Relaxed point defects in Cd5S12Li12Hg (C2)

Each is one defect in a periodic cell, named by the atoms that it adds and removes. Nearby atoms may have rearranged, and its site needn't be the most stable one. Unless it was free, the lattice is the bulk crystal's, which may come from another functional.

Hg in place of one S atom (Cd40Hg9Li96S95, charge +1, atomic moments summing to 0.5 μB), relaxed in r2SCAN+rVV10:
240
Lattice="0 -11.5415 0 11.4465 -5.7708 0.1035 -0.2532 0 35.2342" pbc="T T T"
Hg 1.424 -10.096 1.45
S 4.261 -13 1.502
S 1.419 -4.327 1.52
S 10.028 -12.969 1.556
S 7.09 -10.154 1.571
S 9.86 -7.348 1.649
S 4.421 -7.086 1.578
S 7.193 -4.276 1.573
Cd 2.865 -5.739 3.029
Cd 8.543 -11.54 3.087
Cd 11.389 -8.707 3.119
Cd 5.724 -8.65 3.066
Cd 8.508 -5.787 3.101
Cd 5.705 -2.896 3.059
Cd 3.021 -11.827 3.285
Cd 11.17 -14.177 3.38
S 9.943 -15.904 4.639
S 7.106 -12.986 4.58
S 4.244 -10.087 4.553
S 9.968 -10.141 4.633
S 1.447 -7.192 4.556
S 7.106 -7.224 4.628
S 4.254 -4.3 4.575
S 1.32 -1.497 4.585
Cd 8.487 -14.425 6.147
Cd 5.69 -11.534 6.107
Cd 2.813 -8.677 6.108
Cd 8.543 -8.666 6.129
Cd -0.043 -5.762 6.077
Cd 5.656 -5.766 6.102
Cd 2.805 -2.913 6.111
Cd 11.385 -17.301 6.194
S 4.222 -12.973 7.647
S 1.362 -10.1 7.644
S 9.95 -12.998 7.7
S 7.087 -10.099 7.685
S 4.219 -7.214 7.659
S 9.946 -7.22 7.717
S 1.36 -4.335 7.658
S 7.075 -4.334 7.692
Li 2.785 -11.541 8.932
Li 5.644 -8.655 8.948
Li 2.783 -5.775 8.937
Li 5.639 -2.88 8.948
Li 11.364 -14.428 9.011
Li 8.508 -11.547 8.971
Li 11.365 -8.657 9.013
Li 8.502 -5.774 8.978
Li 8.502 -14.434 9.147
Li 5.644 -11.539 9.118
Li 2.784 -8.651 9.104
Li 8.502 -8.659 9.145
Li 5.64 -5.773 9.12
Li 2.784 -2.881 9.101
Li 11.36 -11.551 9.18
Li 11.361 -5.779 9.183
S 7.065 -12.984 10.429
S 4.204 -10.097 10.408
S 1.34 -7.215 10.387
S 7.064 -7.214 10.433
S 4.203 -4.326 10.408
S 1.343 -1.441 10.386
S 9.926 -15.87 10.461
S 9.925 -10.1 10.459
Li 2.765 -11.542 11.803
Li 2.764 -8.651 11.843
Li 5.626 -8.658 11.825
Li 2.763 -5.772 11.803
Li 2.764 -2.879 11.842
Li 5.627 -2.887 11.824
Li 8.487 -14.42 11.891
Li 11.348 -14.43 11.882
Li 5.626 -11.536 11.863
Li 8.486 -11.544 11.85
Li 11.348 -11.535 11.92
Li 8.486 -8.651 11.89
Li 11.348 -8.659 11.88
Li 5.626 -5.765 11.864
Li 8.486 -5.774 11.852
Li 11.349 -5.764 11.921
S 4.195 -12.982 13.217
S 1.332 -10.097 13.194
S 7.055 -10.097 13.242
S 4.194 -7.211 13.217
S 1.332 -4.326 13.193
S 7.055 -4.326 13.242
S 9.916 -12.982 13.27
S 9.917 -7.212 13.269
Li 5.685 -14.377 14.648
Li 2.823 -11.491 14.624
Li 2.823 -8.7 14.635
Li -0.039 -8.605 14.599
Li 5.685 -8.606 14.648
Li -0.04 -5.815 14.609
Li 2.823 -5.72 14.624
Li 2.823 -2.929 14.635
Li -0.039 -2.835 14.598
Li -0.04 -0.044 14.609
Li 8.545 -14.471 14.685
Li 5.684 -11.586 14.659
Li 8.545 -11.491 14.674
Li 8.545 -8.7 14.684
Li 5.684 -5.815 14.658
Li 8.545 -5.72 14.674
S 7.157 -12.981 15.933
S 4.296 -10.095 15.908
S 1.433 -7.21 15.882
S 7.157 -7.21 15.933
S 4.296 -4.325 15.908
S 1.433 -1.439 15.882
S 10.018 -15.866 15.959
S 10.018 -10.095 15.959
Hg 2.74 -10.1 17.648
Hg -0.122 -7.217 17.623
Hg 2.74 -4.332 17.648
Hg -0.123 -1.445 17.623
Hg 5.602 -12.987 17.674
Hg 8.462 -10.101 17.699
Hg 5.601 -7.216 17.673
Hg 8.463 -4.331 17.7
S 4.035 -12.984 19.403
S 1.172 -10.098 19.377
S 6.896 -10.098 19.429
S 4.035 -7.213 19.403
S 1.172 -4.328 19.377
S 6.896 -4.327 19.429
S 9.757 -12.984 19.455
S 9.757 -7.213 19.455
Li 8.369 -14.475 20.715
Li 5.508 -14.378 20.699
Li 5.508 -11.589 20.688
Li 11.231 -11.589 20.74
Li 2.646 -11.492 20.672
Li 8.369 -11.492 20.725
Li 2.646 -8.704 20.662
Li 8.369 -8.704 20.715
Li 5.508 -8.607 20.699
Li 5.508 -5.818 20.688
Li 11.231 -5.818 20.74
Li 2.646 -5.722 20.672
Li 8.369 -5.721 20.725
Li 2.646 -2.933 20.662
Li 11.231 -14.378 20.751
Li 11.231 -8.607 20.75
S 9.86 -15.869 22.145
S 6.999 -12.984 22.118
S 4.137 -10.098 22.092
S 9.86 -10.099 22.145
S 1.275 -7.213 22.066
S 6.998 -7.213 22.118
S 4.137 -4.328 22.092
S 1.275 -1.443 22.066
Li -0.157 -11.537 23.428
Li -0.157 -5.766 23.429
Li 5.567 -14.43 23.522
Li 8.428 -14.422 23.507
Li 2.705 -11.545 23.495
Li 5.567 -11.537 23.481
Li 8.428 -11.545 23.548
Li -0.157 -8.659 23.47
Li 2.705 -8.651 23.455
Li 5.566 -8.659 23.522
Li 8.428 -8.651 23.507
Li 2.705 -5.774 23.496
Li 5.567 -5.766 23.481
Li 8.428 -5.774 23.548
Li -0.157 -2.889 23.47
Li 2.705 -2.881 23.454
S 4.128 -12.984 24.902
S 1.266 -10.098 24.875
S 6.989 -10.098 24.928
S 4.128 -7.213 24.903
S 1.266 -4.328 24.875
S 6.989 -4.328 24.928
S 9.85 -12.984 24.954
S 9.85 -7.213 24.954
Li -0.173 -11.542 26.171
Li 5.551 -11.543 26.226
Li 2.689 -8.659 26.198
Li -0.172 -5.772 26.172
Li 5.55 -5.772 26.226
Li 2.689 -2.887 26.197
Li 8.411 -14.428 26.252
Li -0.175 -8.657 26.34
Li 8.412 -8.658 26.251
Li -0.174 -2.887 26.339
Li 5.55 -14.427 26.392
Li 2.688 -11.54 26.365
Li 8.41 -11.542 26.42
Li 5.55 -8.656 26.394
Li 2.688 -5.77 26.368
Li 8.41 -5.771 26.418
S 4.11 -10.1 27.649
S 1.246 -7.216 27.621
S 4.109 -4.326 27.65
S 1.246 -1.441 27.617
S 9.83 -15.87 27.7
S 6.968 -12.985 27.676
S 9.832 -10.101 27.701
S 6.97 -7.214 27.676
Cd -0.2 -11.545 29.169
Cd 5.527 -11.54 29.229
Cd 2.672 -8.648 29.197
Cd -0.204 -5.781 29.172
Cd 5.532 -5.765 29.225
Cd 2.672 -2.87 29.194
Cd 8.39 -14.423 29.253
Cd 8.393 -8.652 29.251
S 4.078 -12.974 30.74
S 1.222 -10.098 30.69
S 4.093 -7.211 30.724
S 1.219 -4.32 30.68
S 9.812 -12.995 30.794
S 6.963 -10.109 30.752
S 9.806 -7.21 30.783
S 6.941 -4.32 30.76
Cd 5.501 -14.413 32.232
Cd 2.633 -11.519 32.207
Cd -0.202 -8.665 32.18
Cd 5.519 -8.657 32.209
Cd 2.654 -5.742 32.172
Cd -0.229 -2.9 32.163
Cd 8.369 -11.55 32.262
Cd 8.367 -5.756 32.25
S 4.056 -10.073 33.736
S 1.209 -7.181 33.682
S 4.061 -4.318 33.736
S 1.19 -1.449 33.709
S 9.815 -15.887 33.816
S 6.924 -12.986 33.777
S 9.782 -10.105 33.795
S 6.925 -7.21 33.75
Cd 5.453 -11.544 35.225
Cd 2.807 -8.417 35.187
Cd -0.21 -5.749 35.184
Cd 5.56 -5.692 35.223
Cd 2.582 -2.918 35.211
Cd 8.356 -14.427 35.26
Cd 8.245 -8.74 35.252
Cd 10.978 -6.039 35.278

Hg in place of one Li atom (Cd40Hg9Li95S96, charge +1), loosely relaxed in r2SCAN+rVV10:
240
Lattice="0 -11.5415 0 11.4465 -5.7708 0.1035 -0.2532 0 35.2342" pbc="T T T"
S 4.27 -12.983 1.522
S 1.421 -10.095 1.51
S 7.151 -10.1 1.549
S 4.281 -7.216 1.537
S 1.419 -4.338 1.502
S 9.999 -12.985 1.588
S 10.001 -7.204 1.576
S 7.135 -4.322 1.562
Cd 2.838 -11.538 3.001
Cd 5.716 -8.657 3.019
Cd 2.841 -5.769 3
Cd 5.675 -2.885 3.022
Cd 11.419 -14.426 3.078
Cd 8.555 -11.544 3.053
Cd 11.418 -8.657 3.056
Cd 8.553 -5.771 3.053
S 4.276 -10.111 4.529
S 1.383 -7.213 4.522
S 4.246 -4.331 4.547
S 1.411 -1.466 4.498
S 9.981 -15.864 4.602
S 7.089 -12.967 4.552
S 9.956 -10.078 4.574
S 7.116 -7.213 4.574
Cd 0.005 -5.665 5.937
Cd 8.433 -14.485 6.014
Cd 2.906 -8.591 5.965
Cd 11.333 -5.874 6.041
Cd 2.831 -2.872 6.04
Cd 5.669 -11.541 6.076
Cd 8.51 -8.668 6.09
Cd 5.669 -5.768 6.056
S 1.503 -10.235 7.499
S 9.818 -12.85 7.576
S 1.369 -4.321 7.622
S 4.22 -12.974 7.654
S 7.094 -10.11 7.679
S 4.235 -7.215 7.654
S 9.946 -7.222 7.702
S 7.081 -4.327 7.681
Hg 11.37 -14.429 8.728
Li 5.666 -8.661 8.928
Li 8.483 -5.798 8.934
Li 2.81 -5.745 8.882
Li 5.626 -2.882 8.926
Li 2.824 -11.579 8.986
Li 8.468 -11.505 9.035
Li 11.369 -8.658 8.983
Li 8.436 -14.423 9.101
Li 5.646 -11.542 9.087
Li 11.369 -11.479 9.123
Li 2.854 -8.659 9.05
Li 8.508 -8.664 9.114
Li 5.644 -5.772 9.092
Li 11.368 -5.838 9.125
Li 2.783 -2.88 9.061
S 7.064 -12.983 10.43
S 4.208 -10.099 10.405
S 1.369 -7.189 10.372
S 7.068 -7.217 10.419
S 4.203 -4.324 10.392
S 1.341 -1.441 10.378
S 9.9 -15.894 10.452
S 9.93 -10.1 10.456
Li 2.768 -11.544 11.811
Li 2.786 -8.666 11.839
Li 5.633 -8.657 11.818
Li 5.625 -5.766 11.847
Li 2.803 -5.729 11.822
Li 2.764 -2.873 11.828
Li 5.618 -2.889 11.818
Li -0.083 -0.015 11.815
Li 8.464 -14.406 11.892
Li 11.349 -14.428 11.881
Li 5.626 -11.537 11.859
Li 8.483 -11.542 11.862
Li 11.335 -11.518 11.918
Li 8.487 -8.66 11.88
Li 11.349 -8.658 11.873
Li 8.445 -5.818 11.877
S 4.19 -12.983 13.21
S 1.324 -10.092 13.174
S 7.053 -10.098 13.235
S 4.189 -7.209 13.204
S 1.331 -4.328 13.181
S 7.054 -4.33 13.23
S 9.919 -12.988 13.252
S 9.912 -7.211 13.258
Li 5.677 -14.378 14.65
Li 2.817 -11.494 14.628
Li 2.815 -8.696 14.636
Li -0.045 -8.608 14.603
Li 5.678 -8.609 14.649
Li -0.044 -5.814 14.611
Li 2.816 -5.724 14.634
Li 2.819 -2.927 14.636
Li -0.045 -2.838 14.599
Li -0.047 -0.041 14.611
Li 8.54 -14.472 14.689
Li 5.677 -11.584 14.661
Li 8.539 -11.494 14.679
Li 8.537 -8.701 14.686
Li 5.677 -5.814 14.659
Li 8.541 -5.722 14.687
S 7.15 -12.983 15.923
S 4.286 -10.095 15.896
S 10.011 -10.097 15.948
S 1.424 -7.212 15.874
S 7.147 -7.211 15.922
S 4.288 -4.325 15.899
S 1.424 -1.44 15.87
S 10.012 -15.866 15.953
Hg -0.113 -7.218 17.642
Hg -0.112 -1.446 17.639
Hg 8.472 -15.871 17.72
Hg 5.613 -12.988 17.692
Hg 2.749 -10.099 17.666
Hg 8.474 -10.101 17.717
Hg 5.612 -7.215 17.691
Hg 2.751 -4.33 17.667
S 4.038 -12.984 19.409
S 1.175 -10.098 19.385
S 6.899 -10.098 19.435
S 4.037 -7.213 19.41
S 1.175 -4.328 19.384
S 6.898 -4.327 19.437
S 9.758 -12.985 19.464
S 9.759 -7.213 19.462
Li 8.371 -14.477 20.74
Li 5.51 -14.376 20.722
Li 5.51 -11.59 20.712
Li 2.649 -11.491 20.695
Li 8.371 -11.491 20.749
Li 2.649 -8.705 20.686
Li 8.372 -8.705 20.738
Li 5.51 -8.606 20.722
Li 5.51 -5.82 20.712
Li 2.648 -5.721 20.696
Li 8.371 -5.721 20.748
Li 2.649 -2.934 20.685
Li 11.233 -14.377 20.774
Li 11.233 -11.591 20.764
Li 11.233 -8.606 20.774
Li 11.233 -5.82 20.763
S 7.001 -12.984 22.128
S 4.14 -10.099 22.102
S 1.278 -7.214 22.076
S 7.001 -7.214 22.128
S 4.139 -4.328 22.102
S 1.278 -1.443 22.076
S 9.863 -15.87 22.155
S 9.863 -10.099 22.154
Li 5.568 -14.431 23.549
Li 8.43 -14.423 23.535
Li -0.155 -11.538 23.456
Li 2.707 -11.546 23.522
Li 5.569 -11.537 23.509
Li -0.155 -8.66 23.497
Li 2.707 -8.652 23.482
Li 5.569 -8.66 23.549
Li 8.431 -8.652 23.535
Li -0.155 -5.767 23.456
Li 2.707 -5.775 23.522
Li 5.569 -5.767 23.508
Li -0.155 -2.889 23.497
Li 2.707 -2.881 23.482
Li 8.43 -11.545 23.575
Li 8.43 -5.775 23.575
S 4.129 -12.985 24.918
S 1.268 -10.1 24.892
S 6.991 -10.099 24.944
S 4.129 -7.214 24.918
S 1.267 -4.329 24.892
S 6.991 -4.328 24.944
S 9.852 -12.984 24.97
S 9.852 -7.213 24.97
Li -0.172 -11.543 26.204
Li 2.691 -8.659 26.23
Li -0.172 -5.773 26.204
Li 2.69 -2.888 26.23
Li 8.413 -14.428 26.282
Li 5.551 -11.544 26.256
Li 8.413 -8.658 26.282
Li 5.552 -5.773 26.256
Li 5.55 -14.428 26.423
Li 2.689 -11.543 26.396
Li 8.412 -11.542 26.449
Li -0.173 -8.657 26.369
Li 5.55 -8.657 26.423
Li 2.688 -5.772 26.395
Li 8.412 -5.771 26.449
Li -0.173 -2.886 26.37
S 1.248 -7.216 27.642
S 1.247 -1.445 27.643
S 9.833 -15.87 27.721
S 6.97 -12.985 27.695
S 4.109 -10.1 27.669
S 9.832 -10.099 27.72
S 6.97 -7.215 27.695
S 4.109 -4.33 27.668
Cd -0.195 -11.539 29.207
Cd 2.664 -8.659 29.232
Cd -0.195 -5.769 29.205
Cd 2.667 -2.886 29.231
Cd 8.39 -14.427 29.284
Cd 5.527 -11.542 29.258
Cd 8.389 -8.656 29.283
Cd 5.528 -5.77 29.258
S 1.22 -10.098 30.73
S 1.223 -4.327 30.729
S 4.08 -12.984 30.754
S 9.804 -12.984 30.806
S 6.947 -10.099 30.781
S 4.08 -7.215 30.752
S 9.802 -7.212 30.805
S 6.948 -4.329 30.78
Cd 2.637 -11.539 32.238
Cd -0.225 -8.656 32.208
Cd 2.636 -5.773 32.24
Cd -0.226 -2.885 32.208
Cd 5.5 -14.428 32.262
Cd 8.362 -11.544 32.291
Cd 5.498 -8.657 32.264
Cd 8.363 -5.767 32.289
S 1.19 -7.221 33.735
S 1.189 -1.44 33.731
S 9.778 -15.862 33.81
S 6.918 -12.987 33.786
S 4.052 -10.1 33.761
S 9.782 -10.102 33.812
S 6.918 -7.21 33.784
S 4.057 -4.33 33.761
Cd -0.248 -11.532 35.209
Cd 2.613 -8.656 35.24
Cd -0.253 -5.781 35.213
Cd 2.604 -2.89 35.232
Cd 8.329 -14.428 35.292
Cd 5.473 -11.542 35.263
Cd 8.337 -8.656 35.285
Cd 5.473 -5.771 35.269

Cd in place of one S atom (Cd41Hg8Li96S95, charge +2), loosely relaxed in r2SCAN+rVV10:
240
Lattice="0 -11.5415 0 11.4465 -5.7708 0.1035 -0.2532 0 35.2342" pbc="T T T"
S 4.29 -12.991 1.522
S 1.41 -10.093 1.485
S 4.271 -7.232 1.538
S 1.419 -4.303 1.489
S 7.117 -4.319 1.54
S 10.008 -12.984 1.577
S 7.14 -10.107 1.569
S 10.002 -7.203 1.597
Cd 2.833 -11.536 2.917
Cd 2.841 -5.742 2.944
Cd 11.419 -14.437 3.041
Cd 8.585 -11.534 3.036
Cd 11.408 -8.673 3.044
Cd 5.717 -8.649 2.989
Cd 8.506 -5.776 3.01
Cd 5.695 -2.885 3.007
S 7.132 -12.995 4.545
S 1.34 -7.153 4.473
S 4.276 -4.357 4.529
S 1.415 -1.422 4.548
S 9.912 -15.829 4.557
S 4.232 -10.122 4.585
S 9.977 -10.075 4.597
S 7.103 -7.226 4.576
Cd 2.997 -8.3 5.874
Cd 5.806 -11.518 6.027
Cd 11.053 -5.952 5.954
Cd 2.773 -3.031 5.995
Cd 8.518 -14.405 6.1
Cd 11.351 -11.526 6.12
Cd 8.483 -8.702 6.069
Cd 5.748 -5.714 6.051
Cd 2.284 -10.999 6.686
S 4.108 -12.872 7.569
S 1.351 -4.345 7.622
S 9.996 -13.034 7.691
S 7.101 -10.117 7.687
S 9.904 -7.253 7.715
S 4.279 -7.175 7.659
S 7.064 -4.275 7.68
Li 5.608 -14.384 8.946
Li 5.697 -8.637 8.938
Li 2.793 -5.75 8.909
Li 8.467 -5.762 8.949
Li 8.539 -11.572 8.96
Li 11.345 -8.711 8.992
Li 8.491 -14.431 9.119
Li 11.319 -14.381 9.094
Li 11.375 -11.557 9.146
Li 5.69 -11.495 9.098
Li 2.943 -8.556 9.109
Li 5.668 -5.714 9.116
Li 2.721 -2.926 9.063
Li 8.487 -8.69 9.153
Li 11.262 -5.932 9.19
Li 2.92 -11.689 9.294
S 1.362 -7.26 10.321
S 9.968 -15.884 10.394
S 7.051 -12.982 10.393
S 4.207 -10.09 10.4
S 9.932 -10.116 10.434
S 7.065 -7.205 10.405
S 4.189 -4.302 10.369
S 1.327 -1.449 10.379
Li 8.481 -11.543 11.849
Li 5.636 -8.642 11.844
Li 2.766 -5.774 11.798
Li 8.488 -5.782 11.85
Li 5.624 -2.886 11.829
Li 11.347 -17.301 11.948
Li 8.482 -14.418 11.882
Li 11.353 -14.441 11.911
Li 2.75 -11.537 11.929
Li 5.635 -11.549 11.88
Li 11.343 -11.546 11.913
Li 2.754 -8.657 11.869
Li 8.487 -8.653 11.897
Li 11.331 -8.678 11.898
Li 5.62 -5.76 11.864
Li 2.77 -2.892 11.854
S 4.189 -12.984 13.21
S 9.914 -12.991 13.235
S 1.323 -10.095 13.202
S 7.05 -10.098 13.219
S 4.186 -7.21 13.192
S 9.913 -7.213 13.247
S 1.327 -4.339 13.161
S 7.056 -4.326 13.206
Li -0.053 -8.607 14.631
Li -0.049 -5.815 14.615
Li 2.814 -5.726 14.634
Li -0.05 -2.848 14.61
Li -0.054 -0.051 14.641
Li 8.536 -14.472 14.689
Li 5.68 -14.385 14.663
Li 5.68 -11.579 14.68
Li 2.818 -11.501 14.692
Li 8.537 -11.499 14.68
Li 2.819 -8.691 14.667
Li 8.535 -8.698 14.699
Li 5.677 -8.609 14.661
Li 5.677 -5.812 14.665
Li 8.535 -5.724 14.682
Li 2.812 -2.936 14.65
S 10.001 -15.869 15.943
S 7.15 -12.985 15.917
S 4.295 -10.09 15.908
S 10.004 -10.103 15.939
S 1.421 -7.204 15.871
S 7.146 -7.208 15.914
S 4.287 -4.33 15.89
S 1.418 -1.457 15.873
Hg 8.481 -15.873 17.729
Hg 5.626 -12.99 17.701
Hg 2.769 -10.093 17.69
Hg 8.483 -10.106 17.724
Hg -0.1 -7.21 17.655
Hg 5.624 -7.213 17.699
Hg 2.765 -4.333 17.677
Hg -0.101 -1.455 17.659
S 4.04 -12.983 19.403
S 1.175 -10.098 19.382
S 6.901 -10.099 19.431
S 4.039 -7.215 19.404
S 1.177 -4.328 19.378
S 6.898 -4.327 19.434
S 9.76 -12.984 19.461
S 9.759 -7.213 19.463
Li 8.373 -14.477 20.742
Li 5.511 -14.375 20.725
Li 5.512 -11.591 20.713
Li 2.65 -11.491 20.699
Li 2.649 -8.705 20.691
Li 8.373 -8.707 20.741
Li 5.512 -8.606 20.724
Li 5.511 -5.821 20.714
Li 2.65 -5.721 20.697
Li 2.651 -2.935 20.686
Li 11.234 -14.375 20.779
Li 11.235 -11.59 20.767
Li 8.373 -11.49 20.752
Li 11.234 -8.606 20.779
Li 11.234 -5.82 20.768
Li 8.371 -5.719 20.753
S 7.002 -12.984 22.127
S 4.141 -10.099 22.101
S 1.279 -7.213 22.076
S 7.001 -7.214 22.127
S 4.14 -4.328 22.1
S 1.279 -1.443 22.075
S 9.863 -15.869 22.154
S 9.864 -10.099 22.154
Li 5.568 -14.431 23.548
Li 8.43 -14.422 23.533
Li -0.154 -11.537 23.455
Li 2.707 -11.545 23.522
Li 5.569 -11.538 23.506
Li -0.155 -8.659 23.497
Li 2.707 -8.652 23.481
Li 5.568 -8.66 23.547
Li 8.431 -8.652 23.532
Li -0.155 -5.767 23.455
Li 2.707 -5.774 23.521
Li 5.569 -5.767 23.506
Li -0.155 -2.889 23.497
Li 2.707 -2.882 23.48
Li 8.43 -11.545 23.574
Li 8.43 -5.774 23.574
S 4.128 -12.985 24.92
S 1.266 -10.099 24.894
S 6.99 -10.099 24.945
S 4.128 -7.214 24.92
S 1.266 -4.328 24.894
S 6.99 -4.328 24.946
S 9.851 -12.984 24.972
S 9.851 -7.213 24.972
Li -0.174 -11.542 26.198
Li 5.55 -11.543 26.249
Li 2.688 -8.657 26.223
Li -0.174 -5.771 26.197
Li 5.549 -5.772 26.248
Li 2.688 -2.886 26.223
Li 8.411 -14.428 26.276
Li 8.411 -8.657 26.274
Li 5.548 -14.427 26.419
Li 2.686 -11.542 26.393
Li 8.409 -11.541 26.445
Li -0.176 -8.656 26.367
Li 5.548 -8.657 26.417
Li 2.686 -5.771 26.392
Li 8.41 -5.77 26.445
Li -0.175 -2.885 26.366
S 1.245 -7.214 27.646
S 1.244 -1.443 27.647
S 9.829 -15.868 27.725
S 6.968 -12.985 27.699
S 4.106 -10.1 27.671
S 9.829 -10.098 27.723
S 6.967 -7.214 27.696
S 4.105 -4.328 27.672
Cd -0.199 -11.538 29.197
Cd 5.524 -11.542 29.247
Cd 2.661 -8.656 29.221
Cd -0.199 -5.769 29.194
Cd 5.526 -5.769 29.246
Cd 2.662 -2.885 29.221
Cd 8.384 -14.427 29.275
Cd 8.386 -8.654 29.271
S 1.215 -10.093 30.729
S 1.218 -4.325 30.726
S 4.08 -12.988 30.751
S 9.8 -12.983 30.805
S 6.946 -10.1 30.776
S 4.077 -7.213 30.753
S 9.8 -7.209 30.807
S 6.945 -4.328 30.781
Cd 5.501 -14.429 32.242
Cd 2.636 -11.537 32.208
Cd -0.229 -8.654 32.191
Cd 5.5 -8.655 32.241
Cd 2.631 -5.769 32.212
Cd -0.229 -2.886 32.187
Cd 8.36 -11.538 32.273
Cd 8.356 -5.767 32.273
S 1.188 -7.211 33.73
S 1.188 -1.437 33.723
S 9.772 -15.863 33.81
S 6.918 -12.99 33.784
S 4.055 -10.102 33.757
S 9.779 -10.095 33.818
S 6.917 -7.215 33.793
S 4.055 -4.333 33.755
Cd 5.482 -11.54 35.229
Cd 2.609 -8.655 35.189
Cd -0.25 -5.771 35.185
Cd 5.458 -5.78 35.234
Cd 2.617 -2.878 35.187
Cd 8.332 -14.424 35.266
Cd 8.333 -8.658 35.274
Cd 11.182 -5.776 35.275
